Relaxed structures from a DFT study of interstitial He at the 1/2⟨110⟩ 60° dislocation in Al (Fm-3m)

They can include metastable forms and reference structures, such as a clean host or a free molecule. Learned potentials proposed many of the starting structures, and made any amorphous part.

The defect in the dipole's cell (Al630He), relaxed in PBEsol with the first 426 atoms held:
631
Lattice="43.3893 0 -0.7098 1.2841 27.7781 0.7352 0 0 8.5178" pbc="T T T"
Al 42.283 10.453 -0.291
Al 39.009 12.646 -0.262
Al 24.313 5.518 -0.17
Al 40.767 8.048 -0.192
Al 37.442 10.248 -0.186
Al 36.067 0.99 -0.058
Al 37.671 3.33 -0.068
Al 29.294 5.449 -0.14
Al 34.268 5.519 -0.109
Al 39.254 5.678 -0.104
Al 26.018 7.792 -0.125
Al 30.944 7.769 -0.119
Al 21.109 7.94 -0.125
Al 35.867 7.873 -0.133
Al 27.684 10.086 -0.096
Al 32.569 10.109 -0.125
Al 22.811 10.21 -0.08
Al 41.154 1.187 -0.003
Al 42.734 3.523 -0.03
Al 2.209 8.272 0.344
Al 3.698 10.674 0.251
Al 0.896 5.864 0.652
Al 2.873 1.386 0.794
Al 4.491 3.717 0.83
Al 39.265 24.295 0.781
Al 44.328 24.488 0.819
Al 40.845 26.63 0.753
Al 41.233 19.77 0.943
Al 42.745 22.14 0.854
Al 8.019 1.49 0.991
Al 42.991 15.171 1.014
Al 39.718 17.365 1.043
Al 13.153 1.408 1.09
Al 9.747 3.768 1.118
Al 6.125 5.994 1.135
Al 41.42 12.756 1.096
Al 38.171 14.949 1.142
Al 20.053 3.373 1.179
Al 14.944 3.61 1.175
Al 21.814 5.596 1.242
Al 43.195 8.152 1.166
Al 39.868 10.345 1.187
Al 36.594 12.546 1.214
Al 35.153 3.246 1.332
Al 26.805 5.466 1.262
Al 31.78 5.468 1.298
Al 36.758 5.592 1.316
Al 16.768 5.804 1.251
Al 41.759 5.77 1.322
Al 11.492 6.012 1.274
Al 28.48 7.762 1.299
Al 33.406 7.808 1.298
Al 23.559 7.853 1.292
Al 18.676 8.045 1.302
Al 38.322 7.954 1.264
Al 13.914 8.303 1.338
Al 25.244 10.131 1.331
Al 30.127 10.079 1.312
Al 35.008 10.167 1.269
Al 38.609 1.086 1.392
Al 40.196 3.424 1.367
Al 9.278 8.399 1.398
Al 20.391 10.314 1.353
Al 15.6 10.571 1.396
Al 17.28 12.84 1.433
Al 10.841 10.766 1.463
Al 12.485 13.056 1.479
Al 18.94 15.113 1.468
Al 14.131 15.335 1.505
Al 9.285 15.421 1.545
Al 15.8 17.611 1.541
Al 2.543 26.828 1.519
Al 4.59 8.361 1.597
Al 6.091 10.733 1.584
Al 7.673 13.087 1.55
Al 4.438 15.35 1.617
Al 1.169 17.57 1.647
Al 6.042 17.709 1.586
Al 10.927 17.733 1.557
Al 2.744 19.945 1.594
Al 12.593 20.028 1.586
Al 7.667 20.05 1.58
Al 4.342 22.299 1.57
Al 14.298 22.302 1.631
Al 9.317 22.37 1.6
Al 5.97 24.639 1.578
Al 7.621 26.969 1.622
Al 2.851 12.971 1.67
Al 16.026 24.549 1.694
Al 10.992 24.67 1.651
Al 12.698 26.944 1.728
Al 1.298 10.569 1.763
Al 17.784 26.762 1.766
Al 1.9 3.621 2.147
Al 0.314 1.288 2.159
Al 3.465 5.945 2.217
Al 41.802 24.394 2.223
Al 43.389 26.731 2.198
Al 5.437 1.463 2.298
Al 43.678 19.864 2.326
Al 40.24 22.048 2.268
Al 7.12 3.751 2.441
Al 43.83 12.869 2.449
Al 42.132 17.473 2.403
Al 15.714 1.298 2.523
Al 10.59 1.477 2.476
Al 42.283 10.453 2.548
Al 40.58 15.061 2.495
Al 17.508 3.488 2.596
Al 12.357 3.721 2.583
Al 40.767 8.048 2.648
Al 39.009 12.646 2.577
Al 29.294 5.449 2.7
Al 24.312 5.518 2.669
Al 34.268 5.519 2.73
Al 19.304 5.694 2.663
Al 39.254 5.678 2.736
Al 14.176 5.92 2.684
Al 8.78 6.023 2.666
Al 26.018 7.792 2.714
Al 30.943 7.769 2.72
Al 21.109 7.94 2.714
Al 35.867 7.873 2.706
Al 16.274 8.166 2.736
Al 27.684 10.086 2.743
Al 32.569 10.109 2.714
Al 37.442 10.248 2.653
Al 36.067 0.99 2.781
Al 41.154 1.187 2.837
Al 37.671 3.33 2.771
Al 42.734 3.523 2.809
Al 11.592 8.408 2.785
Al 22.811 10.21 2.76
Al 17.988 10.436 2.791
Al 13.221 10.698 2.846
Al 19.672 12.708 2.832
Al 6.946 8.365 2.88
Al 8.466 10.761 2.934
Al 14.886 12.964 2.875
Al 10.078 13.096 2.929
Al 16.541 15.235 2.907
Al 11.711 15.399 2.942
Al 5.264 13.044 3.023
Al 6.861 15.402 2.995
Al 3.602 17.651 3.031
Al 8.484 17.739 2.988
Al 13.367 17.689 2.969
Al 5.204 20.01 3.003
Al 15.051 19.967 3.008
Al 10.131 20.057 3.002
Al 1.852 22.226 2.984
Al 6.83 22.35 3.002
Al 11.806 22.353 3.037
Al 3.457 24.572 2.968
Al 8.481 24.676 3.034
Al 5.082 26.911 2.983
Al 3.698 10.674 3.091
Al 2.017 15.271 3.087
Al 16.796 22.224 3.058
Al 13.506 24.626 3.097
Al 10.161 26.978 3.105
Al 2.209 8.272 3.184
Al 15.237 26.868 3.173
Al 0.896 5.864 3.491
Al 2.873 1.386 3.633
Al 39.265 24.295 3.62
Al 40.845 26.63 3.592
Al 4.491 3.717 3.669
Al 42.745 22.14 3.694
Al 44.328 24.488 3.658
Al 8.019 1.49 3.83
Al 41.233 19.77 3.782
Al 13.153 1.408 3.929
Al 41.42 12.756 3.935
Al 42.991 15.171 3.853
Al 39.718 17.365 3.882
Al 20.053 3.373 4.018
Al 14.944 3.61 4.014
Al 9.747 3.768 3.958
Al 6.125 5.994 3.974
Al 43.195 8.152 4.005
Al 39.868 10.345 4.027
Al 38.171 14.949 3.981
Al 26.805 5.466 4.102
Al 31.78 5.468 4.137
Al 21.814 5.596 4.082
Al 16.768 5.804 4.09
Al 11.492 6.012 4.114
Al 28.48 7.762 4.138
Al 33.406 7.808 4.137
Al 23.559 7.853 4.131
Al 18.676 8.045 4.142
Al 38.322 7.954 4.104
Al 35.008 10.167 4.108
Al 36.594 12.546 4.053
Al 38.609 1.086 4.231
Al 35.153 3.246 4.171
Al 40.196 3.424 4.206
Al 36.758 5.592 4.155
Al 41.759 5.77 4.161
Al 13.914 8.303 4.177
Al 9.278 8.399 4.238
Al 25.244 10.131 4.17
Al 30.127 10.079 4.152
Al 20.391 10.314 4.192
Al 15.6 10.571 4.235
Al 10.841 10.766 4.302
Al 17.28 12.84 4.272
Al 12.485 13.056 4.318
Al 18.94 15.113 4.308
Al 14.131 15.335 4.344
Al 4.59 8.361 4.436
Al 6.091 10.733 4.423
Al 7.673 13.087 4.389
Al 9.285 15.421 4.384
Al 15.8 17.611 4.38
Al 6.042 17.709 4.425
Al 10.927 17.733 4.397
Al 2.744 19.945 4.433
Al 12.593 20.028 4.425
Al 7.667 20.05 4.419
Al 4.342 22.299 4.409
Al 9.317 22.37 4.44
Al 5.97 24.639 4.417
Al 2.543 26.828 4.358
Al 2.851 12.971 4.509
Al 4.438 15.35 4.456
Al 1.169 17.57 4.487
Al 14.298 22.302 4.47
Al 16.026 24.549 4.533
Al 10.992 24.67 4.49
Al 7.621 26.969 4.461
Al 1.298 10.569 4.602
Al 17.784 26.762 4.605
Al 12.698 26.944 4.567
Al 0.314 1.288 4.998
Al 1.9 3.621 4.986
Al 43.389 26.731 5.037
Al 5.437 1.463 5.137
Al 3.465 5.945 5.056
Al 40.24 22.048 5.107
Al 41.802 24.394 5.062
Al 42.132 17.473 5.243
Al 43.678 19.864 5.165
Al 10.59 1.477 5.316
Al 7.12 3.751 5.281
Al 43.83 12.869 5.289
Al 40.58 15.061 5.334
Al 15.714 1.298 5.362
Al 17.508 3.488 5.436
Al 12.357 3.721 5.422
Al 42.283 10.453 5.387
Al 39.009 12.646 5.417
Al 29.294 5.449 5.539
Al 24.312 5.518 5.508
Al 19.304 5.694 5.502
Al 14.176 5.92 5.523
Al 8.78 6.023 5.506
Al 35.867 7.873 5.545
Al 40.767 8.048 5.487
Al 37.442 10.248 5.493
Al 36.067 0.99 5.62
Al 37.671 3.33 5.61
Al 42.734 3.523 5.648
Al 34.268 5.519 5.57
Al 39.254 5.678 5.575
Al 26.018 7.792 5.553
Al 30.944 7.769 5.56
Al 21.109 7.94 5.553
Al 16.274 8.166 5.576
Al 11.592 8.408 5.624
Al 27.684 10.086 5.582
Al 32.569 10.109 5.554
Al 22.811 10.21 5.599
Al 17.988 10.436 5.63
Al 41.154 1.187 5.676
Al 6.946 8.365 5.72
Al 13.221 10.698 5.685
Al 19.672 12.708 5.671
Al 14.886 12.964 5.714
Al 16.541 15.235 5.746
Al 8.466 10.761 5.773
Al 10.078 13.096 5.768
Al 6.861 15.402 5.835
Al 11.711 15.399 5.781
Al 8.484 17.739 5.827
Al 13.367 17.689 5.809
Al 5.204 20.01 5.842
Al 15.051 19.967 5.847
Al 10.131 20.057 5.841
Al 1.852 22.226 5.823
Al 6.83 22.35 5.841
Al 3.457 24.572 5.807
Al 5.082 26.911 5.823
Al 3.698 10.674 5.93
Al 5.264 13.044 5.863
Al 2.017 15.271 5.926
Al 3.602 17.651 5.871
Al 16.796 22.224 5.897
Al 11.806 22.353 5.877
Al 13.506 24.626 5.936
Al 8.481 24.676 5.873
Al 10.161 26.978 5.945
Al 2.209 8.272 6.023
Al 15.237 26.868 6.012
Al 0.896 5.864 6.33
Al 40.845 26.63 6.432
Al 2.873 1.386 6.472
Al 4.491 3.717 6.508
Al 42.745 22.14 6.533
Al 39.265 24.295 6.459
Al 44.328 24.488 6.497
Al 41.233 19.77 6.622
Al 8.019 1.49 6.669
Al 42.991 15.171 6.692
Al 39.718 17.365 6.722
Al 13.153 1.408 6.769
Al 9.747 3.768 6.797
Al 6.125 5.994 6.814
Al 43.195 8.152 6.845
Al 41.42 12.756 6.775
Al 38.171 14.949 6.82
Al 20.053 3.373 6.858
Al 14.944 3.61 6.853
Al 26.805 5.466 6.941
Al 21.814 5.596 6.921
Al 16.768 5.804 6.929
Al 38.322 7.954 6.943
Al 35.008 10.167 6.948
Al 39.868 10.345 6.866
Al 36.594 12.546 6.893
Al 35.153 3.246 7.01
Al 40.196 3.424 7.046
Al 31.78 5.468 6.976
Al 36.758 5.592 6.995
Al 41.759 5.77 7
Al 11.493 6.012 6.953
Al 28.48 7.762 6.977
Al 33.406 7.808 6.976
Al 23.559 7.853 6.971
Al 18.676 8.045 6.981
Al 13.914 8.303 7.016
Al 25.244 10.131 7.01
Al 30.127 10.079 6.991
Al 20.391 10.314 7.032
Al 38.609 1.086 7.071
Al 9.278 8.399 7.077
Al 15.6 10.571 7.074
Al 10.841 10.766 7.142
Al 17.28 12.84 7.112
Al 18.94 15.113 7.147
Al 7.673 13.087 7.228
Al 12.485 13.056 7.157
Al 14.131 15.335 7.183
Al 9.285 15.421 7.223
Al 15.8 17.611 7.219
Al 10.927 17.733 7.236
Al 4.342 22.299 7.248
Al 2.543 26.828 7.197
Al 4.59 8.361 7.275
Al 6.091 10.733 7.262
Al 2.851 12.971 7.348
Al 4.438 15.35 7.295
Al 1.169 17.57 7.326
Al 6.042 17.709 7.265
Al 2.744 19.945 7.273
Al 12.593 20.028 7.264
Al 7.667 20.05 7.258
Al 14.298 22.302 7.31
Al 9.317 22.37 7.279
Al 5.97 24.639 7.256
Al 10.992 24.67 7.33
Al 7.621 26.969 7.301
Al 1.298 10.569 7.442
Al 16.026 24.549 7.372
Al 17.784 26.762 7.445
Al 12.698 26.944 7.406
Al 0.314 1.288 7.838
Al 1.9 3.621 7.826
Al 3.465 5.945 7.895
Al 40.24 22.048 7.947
Al 41.802 24.394 7.901
Al 43.389 26.731 7.876
Al 5.437 1.463 7.977
Al 43.678 19.864 8.005
Al 7.12 3.751 8.12
Al 43.83 12.869 8.128
Al 42.132 17.473 8.082
Al 15.714 1.298 8.202
Al 10.59 1.477 8.155
Al 40.58 15.061 8.174
Al 17.508 3.488 8.275
Al 12.357 3.721 8.262
Al 19.304 5.694 8.341
Al 8.78 6.023 8.345
Al 14.176 5.92 8.362
Al 16.274 8.166 8.415
Al 11.592 8.408 8.464
Al 17.988 10.436 8.47
Al 13.221 10.698 8.524
Al 19.672 12.708 8.511
Al 6.946 8.365 8.559
Al 8.466 10.761 8.613
Al 14.886 12.964 8.553
Al 10.078 13.096 8.607
Al 16.541 15.235 8.586
Al 11.711 15.399 8.621
Al 13.367 17.689 8.648
Al 3.457 24.572 8.647
Al 5.264 13.044 8.702
Al 6.861 15.402 8.674
Al 3.602 17.651 8.71
Al 8.484 17.739 8.667
Al 5.204 20.01 8.681
Al 15.051 19.967 8.687
Al 10.131 20.057 8.68
Al 1.852 22.226 8.663
Al 16.796 22.224 8.737
Al 6.83 22.35 8.681
Al 11.806 22.353 8.716
Al 8.481 24.676 8.713
Al 5.082 26.911 8.662
Al 2.017 15.271 8.766
Al 13.506 24.626 8.776
Al 10.161 26.978 8.784
Al 15.237 26.868 8.852
Al 20.828 1.067 -0.303
Al 25.929 0.849 -0.233
Al 27.621 3.138 -0.171
Al 22.593 3.269 -0.227
Al 34.175 12.462 -0.162
Al 30.992 0.852 -0.125
Al 32.638 3.184 -0.107
Al 29.324 12.395 -0.089
Al 30.939 14.726 -0.102
Al 24.479 12.483 -0.047
Al 23.625 24.239 0.296
Al 28.914 24.035 0.417
Al 25.458 26.409 0.384
Al 32.58 21.822 0.52
Al 30.625 26.304 0.564
Al 34.174 24.111 0.703
Al 35.756 26.445 0.693
Al 37.755 21.947 0.827
Al 23.385 0.945 1.142
Al 18.269 1.184 1.109
Al 36.416 19.537 1.072
Al 28.453 0.814 1.241
Al 25.113 3.184 1.216
Al 34.922 17.129 1.176
Al 33.527 0.914 1.334
Al 30.124 3.14 1.281
Al 31.749 12.412 1.298
Al 33.353 14.758 1.259
Al 30.138 17.056 1.342
Al 26.899 12.42 1.354
Al 22.069 12.582 1.391
Al 28.532 14.719 1.359
Al 23.724 14.855 1.419
Al 25.382 17.123 1.439
Al 31.667 19.414 1.367
Al 20.615 17.378 1.503
Al 27.028 19.387 1.46
Al 22.316 19.649 1.549
Al 17.488 19.872 1.584
Al 24.282 21.904 1.601
Al 19.246 22.129 1.642
Al 29.871 21.786 1.685
Al 26.221 24.085 1.691
Al 21.07 24.358 1.704
Al 22.883 26.543 1.784
Al 28.037 26.281 1.887
Al 31.561 24.012 2.029
Al 35.27 21.858 2.15
Al 33.189 26.357 2.057
Al 38.312 26.538 2.145
Al 36.753 24.21 2.171
Al 38.811 19.66 2.412
Al 20.83 1.066 2.539
Al 37.316 17.246 2.524
Al 25.924 0.848 2.602
Al 22.59 3.27 2.613
Al 35.764 14.841 2.62
Al 34.056 19.415 2.615
Al 30.983 0.844 2.709
Al 27.62 3.138 2.667
Al 32.634 3.181 2.731
Al 29.324 12.392 2.75
Al 34.175 12.463 2.678
Al 30.938 14.72 2.733
Al 32.529 17.049 2.677
Al 24.48 12.484 2.791
Al 26.127 14.765 2.811
Al 27.767 17.056 2.818
Al 21.33 14.977 2.863
Al 23 17.247 2.896
Al 18.212 17.501 2.944
Al 29.333 19.447 2.897
Al 24.686 19.513 2.929
Al 26.754 21.74 2.933
Al 19.912 19.766 2.988
Al 21.729 22.02 3.031
Al 23.629 24.231 3.123
Al 18.546 24.458 3.122
Al 25.466 26.388 3.229
Al 20.328 26.662 3.194
Al 32.798 21.79 3.343
Al 28.875 23.923 3.275
Al 30.595 26.272 3.394
Al 34.227 24.137 3.528
Al 35.77 26.456 3.528
Al 37.755 21.949 3.671
Al 18.27 1.183 3.948
Al 36.414 19.545 3.916
Al 23.384 0.942 3.979
Al 34.92 17.131 4.022
Al 28.455 0.815 4.075
Al 30.124 3.139 4.121
Al 25.112 3.183 4.055
Al 31.749 12.412 4.138
Al 33.352 14.76 4.101
Al 33.542 0.928 4.174
Al 26.898 12.418 4.192
Al 22.07 12.583 4.231
Al 28.531 14.715 4.196
Al 30.14 17.043 4.178
Al 31.724 19.354 4.163
Al 23.724 14.854 4.256
Al 25.379 17.125 4.28
Al 20.61 17.375 4.342
Al 27.012 19.392 4.328
Al 22.304 19.641 4.384
Al 17.491 19.874 4.423
Al 24.139 21.878 4.414
Al 30.396 21.763 4.501
Al 19.259 22.126 4.473
Al 21.072 24.351 4.539
Al 26.252 24.051 4.564
Al 22.888 26.534 4.624
Al 28.031 26.297 4.711
Al 31.694 24.111 4.857
Al 33.23 26.399 4.893
Al 35.249 21.87 5.008
Al 36.747 24.21 5.014
Al 38.311 26.537 4.985
He 28.24 21.781 5.075
Al 38.808 19.663 5.254
Al 25.924 0.851 5.439
Al 20.828 1.065 5.375
Al 37.314 17.249 5.364
Al 27.621 3.135 5.507
Al 22.59 3.27 5.45
Al 34.175 12.464 5.517
Al 35.763 14.843 5.461
Al 32.53 17.054 5.529
Al 34.045 19.441 5.466
Al 31 0.862 5.553
Al 32.636 3.186 5.571
Al 29.324 12.394 5.588
Al 24.479 12.484 5.632
Al 30.937 14.725 5.575
Al 26.124 14.764 5.65
Al 21.33 14.974 5.703
Al 27.764 17.039 5.658
Al 22.993 17.235 5.733
Al 29.385 19.402 5.688
Al 18.212 17.501 5.784
Al 24.649 19.489 5.783
Al 19.915 19.767 5.83
Al 21.71 22.019 5.885
Al 26.313 21.715 5.992
Al 23.629 24.22 5.965
Al 18.547 24.456 5.962
Al 20.327 26.66 6.032
Al 29.003 24.06 6.116
Al 25.463 26.387 6.064
Al 32.713 21.827 6.227
Al 30.638 26.324 6.231
Al 34.212 24.14 6.379
Al 35.767 26.455 6.371
Al 37.745 21.952 6.513
Al 23.382 0.948 6.815
Al 18.27 1.183 6.786
Al 36.405 19.553 6.76
Al 28.457 0.817 6.92
Al 25.114 3.184 6.895
Al 33.351 14.763 6.942
Al 34.918 17.142 6.862
Al 33.538 0.92 7.016
Al 30.124 3.142 6.962
Al 26.899 12.418 7.031
Al 31.75 12.413 6.977
Al 28.533 14.713 7.035
Al 30.142 17.047 7.021
Al 31.694 19.411 7.03
Al 22.07 12.583 7.07
Al 23.725 14.855 7.099
Al 25.383 17.126 7.119
Al 27.05 19.399 7.141
Al 20.611 17.374 7.183
Al 22.301 19.639 7.235
Al 17.491 19.875 7.262
Al 19.256 22.127 7.318
Al 30.046 21.795 7.35
Al 24.072 21.897 7.371
Al 26.249 24.07 7.41
Al 21.07 24.353 7.382
Al 28.032 26.309 7.549
Al 22.885 26.536 7.459
Al 31.603 24.082 7.693
Al 33.209 26.376 7.737
Al 38.31 26.536 7.825
Al 35.213 21.877 7.851
Al 36.743 24.209 7.857
Al 38.809 19.66 8.09
Al 37.317 17.245 8.2
Al 35.764 14.841 8.297
Al 34.029 19.452 8.318
Al 32.524 17.071 8.365
Al 26.126 14.762 8.49
Al 21.331 14.978 8.543
Al 27.77 17.046 8.493
Al 29.344 19.436 8.538
Al 23.003 17.249 8.575
Al 18.211 17.499 8.624
Al 24.697 19.526 8.61
Al 19.906 19.763 8.671
Al 27.258 21.789 8.651
Al 21.687 22.024 8.754
Al 18.545 24.457 8.801
Al 20.329 26.66 8.871
